Relaxed structures from a DFT study of the Al-terminated θ-CuAl2(110) / 8.2 B atoms per nm² / Al2-terminated θ-CuAl2(110) junction

They can include metastable forms and reference structures, such as a clean host or a free molecule. Learned potentials proposed many of the starting structures, and made any amorphous part.

The stack (Al64B5Cu35), relaxed in r2SCAN under constraints:
104
Lattice="8.357 0 0 -4.0471 7.3117 0 0 0 38" pbc="T T F"
Al 3.536 1.273 6.5
Al -0.599 3.71 6.5
Al 3.624 6.147 6.5
Cu 1.425 0.054 7.27
Cu -0.642 1.273 7.27
Cu 5.647 2.492 7.27
Cu 3.58 3.71 7.27
Cu 1.512 4.929 7.27
Cu -0.555 6.147 7.27
Al 5.603 0.054 8.041
Al 1.469 2.492 8.041
Al -2.666 4.929 8.041
Al 0 0 9.392
Al 2.85 0.109 9.392
Al 4.222 2.437 9.392
Al -1.285 2.546 9.392
Al 0.088 4.874 9.392
Al 2.937 4.983 9.392
Al 5.603 0.054 10.744
Al 1.469 2.492 10.744
Al -2.666 4.929 10.744
Cu 1.413 0.041 11.489
Cu -0.645 1.271 11.477
Cu 5.658 2.503 11.52
Cu 3.585 3.723 11.514
Cu 1.518 4.935 11.478
Cu -0.557 6.131 11.48
Al 3.535 1.263 12.183
Al -0.565 3.693 12.251
Al 3.593 6.168 12.281
Al -1.932 6.15 13.546
Al 6.3 1.244 13.621
Al 0.785 1.311 13.577
Al 2.166 3.678 13.605
Al 4.919 3.673 13.612
Al 0.877 6.225 13.569
Al 3.547 1.267 14.858
Al -0.579 3.694 14.908
Al 3.689 6.043 14.978
B -2.652 4.879 15.307
Cu -0.601 1.297 15.647
Cu 1.553 4.953 15.613
Cu 1.468 0.08 15.741
Cu -0.585 6.111 15.713
Cu 5.526 2.586 15.793
Al 5.665 0.077 16.34
Al 1.567 2.582 16.343
B -1.866 4.525 16.796
B 5.057 5.497 16.788
Al 3.026 4.766 17.556
B 4.819 1.743 17.719
Al -1.273 2.521 17.722
Al 0.197 4.875 17.727
Al 8.33 0.036 17.751
Al 3.014 0.318 17.771
B 3.331 2.552 17.826
Al -2.613 4.959 18.937
Al 5.672 0.058 19.076
Al 1.464 2.512 19.124
Cu 5.659 2.473 19.733
Cu 3.609 3.684 19.731
Cu 1.472 0.048 19.802
Cu -0.586 1.28 19.844
Cu 1.562 4.965 19.799
Cu -0.515 6.177 19.785
Al -0.613 3.752 20.554
Al 3.703 6.108 20.551
Al 3.575 1.268 20.65
Al 6.323 1.206 21.898
Al 0.837 1.326 21.921
Al 2.19 3.658 21.888
Al 5.025 3.728 21.873
Al -1.951 6.066 21.904
Al 0.904 6.202 21.91
Al 3.573 1.254 23.314
Al -0.56 3.689 23.254
Al 3.653 6.131 23.262
Cu 1.46 0.035 23.997
Cu -0.607 1.254 23.997
Cu 5.682 2.473 23.997
Cu 3.615 3.691 23.997
Cu 1.547 4.91 23.997
Cu -0.52 6.129 23.997
Al 5.638 0.035 24.768
Al 1.504 2.473 24.768
Al -2.631 4.91 24.768
Al 2.885 0.09 26.119
Al 4.257 2.418 26.119
Al -1.25 2.527 26.119
Al 0.123 4.856 26.119
Al 2.972 4.964 26.119
Al -4.012 7.293 26.119
Al 5.638 0.035 27.471
Al 1.504 2.473 27.471
Al -2.631 4.91 27.471
Cu 1.46 0.035 28.241
Cu -0.607 1.254 28.241
Cu 5.682 2.473 28.241
Cu 3.615 3.691 28.241
Cu 1.547 4.91 28.241
Cu -0.52 6.129 28.241
Al 3.571 1.254 29.011
Al -0.564 3.691 29.011
Al 3.659 6.129 29.011

The stack (Al64B5Cu35), relaxed in r2SCAN under constraints:
104
Lattice="8.357 0 0 -4.0471 7.3117 0 0 0 38" pbc="T T F"
Al 3.536 1.273 6.5
Al -0.599 3.71 6.5
Al 3.624 6.147 6.5
Cu 1.425 0.054 7.27
Cu -0.642 1.273 7.27
Cu 5.647 2.492 7.27
Cu 3.58 3.71 7.27
Cu 1.512 4.929 7.27
Cu -0.555 6.147 7.27
Al 5.603 0.054 8.041
Al 1.469 2.492 8.041
Al -2.666 4.929 8.041
Al 0 0 9.392
Al 2.85 0.109 9.392
Al 4.222 2.437 9.392
Al -1.285 2.546 9.392
Al 0.088 4.874 9.392
Al 2.937 4.983 9.392
Al 5.603 0.054 10.744
Al 1.469 2.492 10.744
Al -2.666 4.929 10.744
Cu 1.405 0.027 11.506
Cu -0.641 1.266 11.474
Cu 5.672 2.509 11.508
Cu 3.599 3.735 11.505
Cu 1.519 4.935 11.477
Cu -0.565 6.124 11.494
Al 3.542 1.274 12.134
Al -0.555 3.686 12.282
Al 3.581 6.163 12.326
Al 6.323 1.246 13.613
Al 0.799 1.374 13.56
Al 2.205 3.697 13.601
Al 4.977 3.696 13.635
Al -1.968 6.125 13.573
Al 0.887 6.24 13.559
Al 3.607 1.328 14.795
Al -0.621 3.696 14.967
Al 3.773 5.954 15.103
B -2.505 4.976 15.431
Cu 1.55 0.162 15.639
Cu 1.525 4.925 15.606
Cu -0.579 1.223 15.679
Cu -0.572 6.123 15.657
Cu 5.594 2.566 15.79
Al 5.656 0.033 16.284
Al 1.558 2.558 16.331
B 4.938 4.838 16.87
B 4.764 1.628 17.646
Al 2.87 4.774 17.616
Al 2.975 0.193 17.748
B 4.616 3.348 17.669
Al 0.135 4.846 17.722
Al 4.405 7.107 17.713
Al -1.093 2.469 17.754
B 3.215 2.402 17.913
Al -2.526 4.894 18.933
Al 1.65 7.296 19.044
Al 1.461 2.416 19.204
Cu 5.688 2.41 19.69
Cu -0.573 1.166 19.821
Cu 3.625 3.6 19.778
Cu 1.577 4.884 19.815
Cu -0.476 6.111 19.811
Cu -2.564 7.245 19.83
Al -0.585 3.662 20.57
Al 3.716 6.021 20.562
Al 3.603 1.176 20.655
Al 6.362 1.133 21.9
Al 0.854 1.229 21.925
Al 2.217 3.567 21.914
Al 5.056 3.634 21.89
Al -1.927 5.964 21.922
Al 0.946 6.128 21.929
Al 3.606 1.166 23.32
Al -0.541 3.603 23.265
Al 3.684 6.044 23.266
Cu -0.58 1.168 24.011
Cu 5.71 2.387 24.011
Cu 3.643 3.605 24.011
Cu 1.575 4.824 24.011
Cu -0.492 6.043 24.011
Cu -2.56 7.261 24.011
Al 1.531 2.387 24.782
Al -2.603 4.824 24.782
Al 1.619 7.261 24.782
Al 2.912 0.004 26.133
Al 4.285 2.332 26.133
Al -1.222 2.441 26.133
Al 0.15 4.77 26.133
Al 3 4.878 26.133
Al -3.984 7.207 26.133
Al 1.531 2.387 27.485
Al -2.603 4.824 27.485
Al 1.619 7.261 27.485
Cu -0.58 1.168 28.255
Cu 5.71 2.387 28.255
Cu 3.643 3.605 28.255
Cu 1.575 4.824 28.255
Cu -0.492 6.043 28.255
Cu -2.56 7.261 28.255
Al 3.599 1.168 29.025
Al -0.536 3.605 29.025
Al 3.686 6.043 29.025

The stack (Al64B5Cu35), relaxed in r2SCAN under constraints:
104
Lattice="8.357 0 0 -4.0471 7.3117 0 0 0 38" pbc="T T F"
Al 3.536 1.273 6.5
Al -0.599 3.71 6.5
Al 3.624 6.147 6.5
Cu 1.425 0.054 7.27
Cu -0.642 1.273 7.27
Cu 5.647 2.492 7.27
Cu 3.58 3.71 7.27
Cu 1.512 4.929 7.27
Cu -0.555 6.147 7.27
Al 5.603 0.054 8.041
Al 1.469 2.492 8.041
Al -2.666 4.929 8.041
Al 0 0 9.392
Al 2.85 0.109 9.392
Al 4.222 2.437 9.392
Al -1.285 2.546 9.392
Al 0.088 4.874 9.392
Al 2.937 4.983 9.392
Al 5.603 0.054 10.744
Al 1.469 2.492 10.744
Al -2.666 4.929 10.744
Cu 1.416 0.043 11.462
Cu -0.64 1.265 11.5
Cu 5.627 2.466 11.485
Cu 3.562 3.73 11.483
Cu 1.513 4.97 11.545
Cu -0.537 6.164 11.552
Al 3.508 1.282 12.168
Al -0.611 3.699 12.175
Al 3.636 6.145 12.294
Al -2.09 5.999 13.514
Al 0.842 1.286 13.593
Al 6.382 1.286 13.584
Al 4.966 3.72 13.572
Al 2.101 3.757 13.639
Al 0.692 6.096 13.848
Al 3.493 1.564 14.756
Al -0.583 3.624 14.885
Al 3.466 6.201 15.009
B 5.559 0.22 15.42
B -0.865 5.669 15.435
Cu 1.747 0.028 15.669
Cu 5.676 2.417 15.729
Cu 3.55 3.835 15.662
Cu -0.453 1.296 15.75
B -0.152 7.008 16.058
Al -2.689 4.885 16.368
Al 1.562 2.61 16.453
B 2.516 7.226 16.883
B 4.971 0.661 16.981
Al 0.061 5.246 17.592
Al 2.916 5.114 17.669
Al 0.301 0.127 17.785
Al 4.332 2.694 17.809
Al -1.083 2.788 17.759
Cu 3.011 0.545 17.903
Al 5.756 0.257 19.058
Al 1.631 2.652 19.146
Al -2.509 5.144 19.063
Cu 1.626 5.125 19.797
Cu 1.561 0.234 19.921
Cu -0.507 1.477 19.853
Cu 5.803 2.715 19.874
Cu 3.725 3.946 19.855
Cu -0.422 6.338 19.863
Al 3.701 1.462 20.603
Al 3.74 6.352 20.608
Al -0.454 3.92 20.65
Al 6.424 1.424 21.974
Al 0.929 1.548 21.975
Al 2.303 3.868 21.958
Al 5.147 3.974 21.976
Al -1.837 6.282 21.99
Al 1.007 6.395 21.96
Al 3.672 1.481 23.318
Al -0.455 3.915 23.342
Al 3.769 6.348 23.322
Cu 1.567 0.259 24.071
Cu -0.5 1.477 24.071
Cu 5.789 2.696 24.071
Cu 3.722 3.915 24.071
Cu 1.655 5.133 24.071
Cu -0.413 6.352 24.071
Al 5.746 0.259 24.841
Al 1.611 2.696 24.841
Al -2.524 5.133 24.841
Al 0.142 0.204 26.193
Al 2.992 0.313 26.193
Al 4.364 2.642 26.193
Al -1.143 2.75 26.193
Al 0.23 5.079 26.193
Al 3.08 5.188 26.193
Al 5.746 0.259 27.544
Al 1.611 2.696 27.544
Al -2.524 5.133 27.544
Cu 1.567 0.259 28.315
Cu -0.5 1.477 28.315
Cu 5.789 2.696 28.315
Cu 3.722 3.915 28.315
Cu 1.655 5.133 28.315
Cu -0.413 6.352 28.315
Al 3.678 1.477 29.085
Al -0.456 3.915 29.085
Al 3.766 6.352 29.085

The stack (Al64B5Cu35), relaxed in r2SCAN under constraints:
104
Lattice="8.357 0 0 -4.0471 7.3117 0 0 0 38" pbc="T T F"
Al 3.536 1.273 6.5
Al -0.599 3.71 6.5
Al 3.624 6.147 6.5
Cu 1.425 0.054 7.27
Cu -0.642 1.273 7.27
Cu 5.647 2.492 7.27
Cu 3.58 3.71 7.27
Cu 1.512 4.929 7.27
Cu -0.555 6.147 7.27
Al 5.603 0.054 8.041
Al 1.469 2.492 8.041
Al -2.666 4.929 8.041
Al 0 0 9.392
Al 2.85 0.109 9.392
Al 4.222 2.437 9.392
Al -1.285 2.546 9.392
Al 0.088 4.874 9.392
Al 2.937 4.983 9.392
Al 5.603 0.054 10.744
Al 1.469 2.492 10.744
Al -2.666 4.929 10.744
Cu 1.426 0.066 11.48
Cu -0.645 1.285 11.507
Cu 5.629 2.476 11.493
Cu 3.572 3.693 11.511
Cu 1.513 4.929 11.546
Cu -0.543 6.163 11.485
Al -0.605 3.709 12.215
Al 3.621 6.142 12.177
Al 3.527 1.264 12.303
Al -1.99 6.023 13.5
Al 6.28 1.177 13.593
Al 0.84 1.36 13.589
Al 5.005 3.728 13.615
Al 2.153 3.736 13.69
Al 0.794 6.17 13.703
Al 3.783 6.22 14.837
Al -0.55 3.68 14.924
Al 3.547 1.474 15.025
B -0.734 5.965 15.363
Cu 1.661 0.011 15.573
Cu -0.571 1.204 15.652
Cu 5.702 2.49 15.702
Cu 3.535 3.899 15.755
B 2.164 5.415 16.139
B 0.769 6.396 16.103
Cu 1.453 2.541 16.347
Al -2.507 4.932 16.376
B 2.484 7.055 16.639
B 5.127 0.66 16.855
Al -0.858 7.198 17.542
Al -0.932 2.72 17.649
Al 0.449 0.239 17.698
Al 0.659 4.784 17.69
Al 4.421 2.494 17.774
Al 3.477 5.2 17.876
Al 6.05 0.167 18.929
Al 1.905 2.571 18.981
Al -2.184 4.993 19.061
Cu 1.908 0.141 19.778
Cu -0.195 1.37 19.796
Cu 6.098 2.559 19.801
Cu 1.979 5.017 19.84
Cu -0.075 6.215 19.766
Cu 4.034 3.772 19.857
Al 3.997 1.321 20.6
Al -0.131 3.788 20.595
Al 4.089 6.256 20.577
Al 6.765 1.287 21.921
Al 1.254 1.394 21.908
Al 2.612 3.715 21.936
Al 5.49 3.838 21.931
Al -1.504 6.168 21.902
Al 1.341 6.272 21.928
Al 4.007 1.338 23.292
Al -0.123 3.773 23.28
Al 4.103 6.211 23.289
Cu 1.9 0.119 24.022
Cu -0.168 1.338 24.022
Cu 6.122 2.556 24.022
Cu 4.055 3.775 24.022
Cu 1.987 4.994 24.022
Cu -0.08 6.212 24.022
Al 6.078 0.119 24.792
Al 1.943 2.556 24.792
Al -2.191 4.994 24.792
Al 0.475 0.065 26.144
Al 3.324 0.174 26.144
Al 4.697 2.502 26.144
Al -0.81 2.611 26.144
Al 0.562 4.939 26.144
Al 3.412 5.048 26.144
Al 6.078 0.119 27.495
Al 1.943 2.556 27.495
Al -2.191 4.994 27.495
Cu 1.9 0.119 28.266
Cu -0.168 1.338 28.266
Cu 6.122 2.556 28.266
Cu 4.055 3.775 28.266
Cu 1.987 4.994 28.266
Cu -0.08 6.212 28.266
Al 4.011 1.338 29.036
Al -0.124 3.775 29.036
Al 4.098 6.212 29.036

The stack (Al64B5Cu35), relaxed in r2SCAN under constraints:
104
Lattice="8.357 0 0 -4.0471 7.3117 0 0 0 38" pbc="T T F"
Al 3.536 1.273 6.5
Al -0.599 3.71 6.5
Al 3.624 6.147 6.5
Cu 1.425 0.054 7.27
Cu -0.642 1.273 7.27
Cu 5.647 2.492 7.27
Cu 3.58 3.71 7.27
Cu 1.512 4.929 7.27
Cu -0.555 6.147 7.27
Al 5.603 0.054 8.041
Al 1.469 2.492 8.041
Al -2.666 4.929 8.041
Al 0 0 9.392
Al 2.85 0.109 9.392
Al 4.222 2.437 9.392
Al -1.285 2.546 9.392
Al 0.088 4.874 9.392
Al 2.937 4.983 9.392
Al 5.603 0.054 10.744
Al 1.469 2.492 10.744
Al -2.666 4.929 10.744
Cu 1.431 0.07 11.49
Cu -0.651 1.267 11.496
Cu 5.647 2.487 11.499
Cu 3.58 3.707 11.533
Cu 1.503 4.924 11.474
Cu -0.549 6.156 11.485
Al 3.624 6.149 12.238
Al 3.536 1.279 12.297
Al -0.612 3.714 12.257
Al 6.264 1.176 13.589
Al 0.751 1.255 13.62
Al 2.094 3.615 13.568
Al 5.022 3.795 13.608
Al -1.942 6.116 13.565
Al 0.874 6.162 13.614
Al 3.694 5.967 14.944
Al 3.465 1.126 14.967
Al -0.613 3.653 14.964
Cu 1.527 4.839 15.632
Cu -0.649 1.197 15.685
Cu 5.627 2.398 15.696
Cu -0.645 6.02 15.772
Cu -2.657 7.256 15.788
B 4.578 4.112 15.924
Al 1.448 2.416 16.427
Al 1.613 7.206 16.422
B 3.674 2.771 16.491
B -1.999 4.369 16.743
B 5.06 5.46 16.826
Al 3.032 4.678 17.61
Al 3.057 0.255 17.831
Al -1.307 2.454 17.794
Al 0.156 4.777 17.753
Al 4.275 7.234 17.821
B 3.114 2.432 18.022
Al -2.632 4.833 18.96
Al 1.609 7.266 19.114
Al 1.357 2.405 19.211
Cu 3.583 3.576 19.792
Cu -0.553 6.066 19.838
Cu -0.64 1.161 19.898
Cu 5.675 2.418 19.892
Cu 1.523 4.859 19.881
Cu -2.626 7.227 19.905
Al 3.573 1.177 20.622
Al 3.653 5.988 20.635
Al -0.627 3.666 20.681
Al 6.297 1.106 21.993
Al 0.809 1.222 21.997
Al 2.17 3.558 21.964
Al 4.99 3.642 21.973
Al -1.978 5.97 21.995
Al 0.869 6.098 21.987
Al 3.556 1.154 23.342
Al 3.634 6.032 23.338
Al -0.573 3.586 23.365
Cu -0.627 1.155 24.087
Cu 5.663 2.374 24.087
Cu 3.596 3.592 24.087
Cu 1.528 4.811 24.087
Cu -0.539 6.029 24.087
Cu -2.606 7.248 24.087
Al 1.484 2.374 24.857
Al -2.65 4.811 24.857
Al 1.572 7.248 24.857
Al 4.238 2.319 26.209
Al -1.269 2.428 26.209
Al 0.103 4.757 26.209
Al 2.953 4.865 26.209
Al 4.326 7.194 26.209
Al -1.182 7.302 26.209
Al 1.484 2.374 27.56
Al -2.65 4.811 27.56
Al 1.572 7.248 27.56
Cu -0.627 1.155 28.33
Cu 5.663 2.374 28.33
Cu 3.596 3.592 28.33
Cu 1.528 4.811 28.33
Cu -0.539 6.029 28.33
Cu -2.606 7.248 28.33
Al 3.552 1.155 29.101
Al -0.583 3.592 29.101
Al 3.639 6.029 29.101

The stack (Al64B5Cu35), relaxed in r2SCAN under constraints:
104
Lattice="8.357 0 0 -4.0471 7.3117 0 0 0 38" pbc="T T F"
Al 3.536 1.273 6.5
Al -0.599 3.71 6.5
Al 3.624 6.147 6.5
Cu 1.425 0.054 7.27
Cu -0.642 1.273 7.27
Cu 5.647 2.492 7.27
Cu 3.58 3.71 7.27
Cu 1.512 4.929 7.27
Cu -0.555 6.147 7.27
Al 5.603 0.054 8.041
Al 1.469 2.492 8.041
Al -2.666 4.929 8.041
Al 0 0 9.392
Al 2.85 0.109 9.392
Al 4.222 2.437 9.392
Al -1.285 2.546 9.392
Al 0.088 4.874 9.392
Al 2.937 4.983 9.392
Al 5.603 0.054 10.744
Al 1.469 2.492 10.744
Al -2.666 4.929 10.744
Cu 1.423 0.051 11.456
Cu -0.638 1.27 11.493
Cu 5.618 2.458 11.487
Cu 3.554 3.722 11.481
Cu 1.511 4.969 11.547
Cu -0.534 6.18 11.553
Al 3.496 1.296 12.249
Al -0.612 3.702 12.192
Al 3.645 6.141 12.269
Al -2.091 5.983 13.497
Al 0.844 1.281 13.583
Al 6.411 1.305 13.578
Al 4.957 3.698 13.563
Al 2.097 3.794 13.661
Al 0.686 6.123 13.823
Al 3.315 1.67 14.884
Al -0.499 3.611 14.919
Al 3.522 6.244 14.986
B 5.577 0.232 15.362
B -0.858 5.656 15.4
Cu 3.596 3.905 15.641
Cu -0.391 1.304 15.745
Cu 5.692 2.416 15.688
Cu -2.318 7.29 15.672
B -0.109 7.011 15.957
Al -2.651 4.875 16.371
Cu 1.473 2.93 16.522
B 2.517 7.236 16.833
B 4.982 0.685 16.923
Al 0.135 5.145 17.503
Al 2.896 5.095 17.631
Al -1.022 2.729 17.716
Al 0.236 0.077 17.77
Al 2.954 0.489 17.828
Al 4.374 2.746 17.76
Al 5.798 0.251 19.011
Al -2.464 5.123 19.049
Al 1.65 2.699 19.061
Cu -0.464 1.468 19.828
Cu 5.843 2.704 19.829
Cu 3.763 3.941 19.831
Cu 1.668 5.134 19.795
Cu -0.379 6.348 19.77
Cu 1.593 0.245 19.883
Al 3.736 1.48 20.594
Al -0.413 3.92 20.615
Al 3.774 6.346 20.595
Al 6.469 1.425 21.944
Al 0.969 1.554 21.947
Al 2.34 3.868 21.931
Al 5.199 3.985 21.936
Al -1.785 6.292 21.947
Al 1.039 6.404 21.925
Al 3.712 1.489 23.297
Al -0.416 3.926 23.31
Al 3.811 6.359 23.311
Cu 1.608 0.27 24.04
Cu -0.459 1.488 24.04
Cu 5.831 2.707 24.04
Cu 3.763 3.925 24.04
Cu 1.696 5.144 24.04
Cu -0.371 6.363 24.04
Al 5.787 0.27 24.811
Al 1.652 2.707 24.811
Al -2.483 5.144 24.811
Al 0.184 0.215 26.162
Al 3.033 0.324 26.162
Al 4.406 2.653 26.162
Al -1.101 2.761 26.162
Al 0.271 5.09 26.162
Al 3.121 5.198 26.162
Al 5.787 0.27 27.514
Al 1.652 2.707 27.514
Al -2.483 5.144 27.514
Cu 1.608 0.27 28.284
Cu -0.459 1.488 28.284
Cu 5.831 2.707 28.284
Cu 3.763 3.925 28.284
Cu 1.696 5.144 28.284
Cu -0.371 6.363 28.284
Al 3.72 1.488 29.054
Al -0.415 3.925 29.054
Al 3.807 6.363 29.054

The stack (Al64B5Cu35), relaxed in r2SCAN under constraints:
104
Lattice="8.357 0 0 -4.0471 7.3117 0 0 0 38" pbc="T T F"
Al 3.536 1.273 6.5
Al -0.599 3.71 6.5
Al 3.624 6.147 6.5
Cu 1.425 0.054 7.27
Cu -0.642 1.273 7.27
Cu 5.647 2.492 7.27
Cu 3.58 3.71 7.27
Cu 1.512 4.929 7.27
Cu -0.555 6.147 7.27
Al 5.603 0.054 8.041
Al 1.469 2.492 8.041
Al -2.666 4.929 8.041
Al 0 0 9.392
Al 2.85 0.109 9.392
Al 4.222 2.437 9.392
Al -1.285 2.546 9.392
Al 0.088 4.874 9.392
Al 2.937 4.983 9.392
Al 5.603 0.054 10.744
Al 1.469 2.492 10.744
Al -2.666 4.929 10.744
Cu 1.437 0.051 11.475
Cu -0.63 1.269 11.485
Cu 5.624 2.479 11.482
Cu 3.561 3.701 11.497
Cu -0.532 6.157 11.51
Cu 1.516 4.945 11.569
Al -0.603 3.701 12.237
Al 3.649 6.124 12.228
Al 3.509 1.272 12.259
Al 6.379 1.279 13.499
Al -2.031 6.014 13.511
Al 0.848 1.348 13.572
Al 4.997 3.707 13.592
Al 2.138 3.727 13.698
Al 0.765 6.165 13.744
Al -0.513 3.652 14.946
Al 3.679 6.095 14.923
Al 3.477 1.413 14.968
B 5.817 0.208 15.283
B -0.839 5.925 15.406
Cu -0.566 1.11 15.646
Cu -2.447 7.307 15.597
Cu 5.707 2.345 15.697
Cu 3.632 3.772 15.73
B 1.781 4.736 15.796
B 0.8 6.215 15.985
Cu 1.39 2.63 16.315
Al -2.503 4.818 16.394
B 5.174 0.464 16.867
Al -0.89 7.13 17.526
Al 0.374 0.034 17.733
Al -0.963 2.534 17.699
Al 0.566 4.723 17.715
Al 4.425 2.331 17.79
Al 3.398 4.985 17.814
Al 6.025 0.016 18.857
Al 1.832 2.445 18.967
Al -2.262 4.859 19.058
Cu 1.848 0.018 19.774
Cu -0.249 1.235 19.818
Cu 6.04 2.43 19.828
Cu 1.925 4.899 19.808
Cu -0.149 6.086 19.76
Cu 3.963 3.622 19.853
Al 3.954 1.179 20.586
Al -0.192 3.665 20.599
Al 4.029 6.113 20.575
Al 6.695 1.151 21.922
Al 1.191 1.269 21.91
Al 2.544 3.59 21.925
Al 5.419 3.717 21.931
Al -1.571 6.043 21.896
Al 1.269 6.139 21.911
Al 3.93 1.213 23.293
Al -0.197 3.65 23.287
Al 4.025 6.088 23.289
Cu -0.244 1.214 24.02
Cu 6.045 2.432 24.02
Cu 3.978 3.651 24.02
Cu 1.911 4.87 24.02
Cu -0.157 6.088 24.02
Cu -2.224 7.307 24.02
Al 1.867 2.432 24.79
Al -2.268 4.87 24.79
Al 1.955 7.307 24.79
Al 3.248 0.049 26.141
Al 4.621 2.378 26.141
Al -0.887 2.487 26.141
Al 0.486 4.815 26.141
Al 3.336 4.924 26.141
Al -3.649 7.252 26.141
Al 1.867 2.432 27.493
Al -2.268 4.87 27.493
Al 1.955 7.307 27.493
Cu -0.244 1.214 28.263
Cu 6.045 2.432 28.263
Cu 3.978 3.651 28.263
Cu 1.911 4.87 28.263
Cu -0.157 6.088 28.263
Cu -2.224 7.307 28.263
Al 3.934 1.214 29.034
Al -0.2 3.651 29.034
Al 4.022 6.088 29.034

The stack (Al64B5Cu35), relaxed in r2SCAN under constraints:
104
Lattice="8.357 0 0 -4.0471 7.3117 0 0 0 38" pbc="T T F"
Al 3.536 1.273 6.5
Al -0.599 3.71 6.5
Al 3.624 6.147 6.5
Cu 1.425 0.054 7.27
Cu -0.642 1.273 7.27
Cu 5.647 2.492 7.27
Cu 3.58 3.71 7.27
Cu 1.512 4.929 7.27
Cu -0.555 6.147 7.27
Al 5.603 0.054 8.041
Al 1.469 2.492 8.041
Al -2.666 4.929 8.041
Al 0 0 9.392
Al 2.85 0.109 9.392
Al 4.222 2.437 9.392
Al -1.285 2.546 9.392
Al 0.088 4.874 9.392
Al 2.937 4.983 9.392
Al 5.603 0.054 10.744
Al 1.469 2.492 10.744
Al -2.666 4.929 10.744
Cu 1.42 0.053 11.501
Cu -0.648 1.254 11.491
Cu 5.657 2.49 11.502
Cu 3.581 3.708 11.47
Cu 1.513 4.942 11.491
Cu -0.55 6.153 11.553
Al 3.534 1.274 12.225
Al -0.598 3.701 12.24
Al 3.622 6.131 12.251
Al 2.112 3.608 13.512
Al 6.245 1.199 13.592
Al 0.75 1.303 13.62
Al 5.004 3.796 13.564
Al -1.964 6.09 13.634
Al 0.842 6.102 13.729
Al 3.477 1.472 14.908
Al -0.498 3.644 14.953
Al 3.562 6.286 14.955
B 1.509 4.662 15.388
Cu 3.471 3.914 15.579
Cu 1.576 0.058 15.695
Cu -0.665 1.298 15.702
Cu 5.573 2.536 15.681
B 1.115 6.192 16.095
B -0.441 6.9 16.113
Al -2.689 4.994 16.325
Cu 1.476 2.607 16.399
B 4.851 0.698 16.665
B 2.319 7.262 16.856
Al 2.593 5.161 17.538
Al -1.215 2.894 17.643
Al 4.169 2.871 17.716
Al -0.201 5.3 17.722
Al -0.028 0.194 17.766
Al 2.737 0.644 17.819
Al 5.499 0.473 18.938
Al 1.333 2.902 18.987
Al -2.779 5.328 19.062
Cu -0.769 1.67 19.801
Cu 5.545 2.897 19.779
Cu 3.445 4.142 19.777
Cu 1.369 5.347 19.761
Cu -0.676 6.58 19.833
Cu 1.287 0.457 19.855
Al 3.421 1.708 20.566
Al -0.713 4.116 20.594
Al 3.466 6.548 20.603
Al 6.152 1.634 21.915
Al 0.645 1.759 21.929
Al 2.022 4.078 21.898
Al 4.868 4.176 21.902
Al -2.119 6.49 21.933
Al 0.735 6.617 21.922
Al 3.391 1.692 23.278
Al -0.739 4.124 23.279
Al 3.485 6.558 23.289
Cu 1.285 0.468 24.017
Cu -0.782 1.687 24.017
Cu 5.507 2.905 24.017
Cu 3.44 4.124 24.017
Cu 1.373 5.343 24.017
Cu -0.695 6.561 24.017
Al 5.463 0.468 24.787
Al 1.329 2.905 24.787
Al -2.806 5.343 24.787
Al -0.14 0.414 26.138
Al 2.71 0.522 26.138
Al 4.082 2.851 26.138
Al -1.425 2.96 26.138
Al -0.052 5.288 26.138
Al 2.797 5.397 26.138
Al 5.463 0.468 27.49
Al 1.329 2.905 27.49
Al -2.806 5.343 27.49
Cu 1.285 0.468 28.26
Cu -0.782 1.687 28.26
Cu 5.507 2.905 28.26
Cu 3.44 4.124 28.26
Cu 1.373 5.343 28.26
Cu -0.695 6.561 28.26
Al 3.396 1.687 29.031
Al -0.739 4.124 29.031
Al 3.484 6.561 29.031
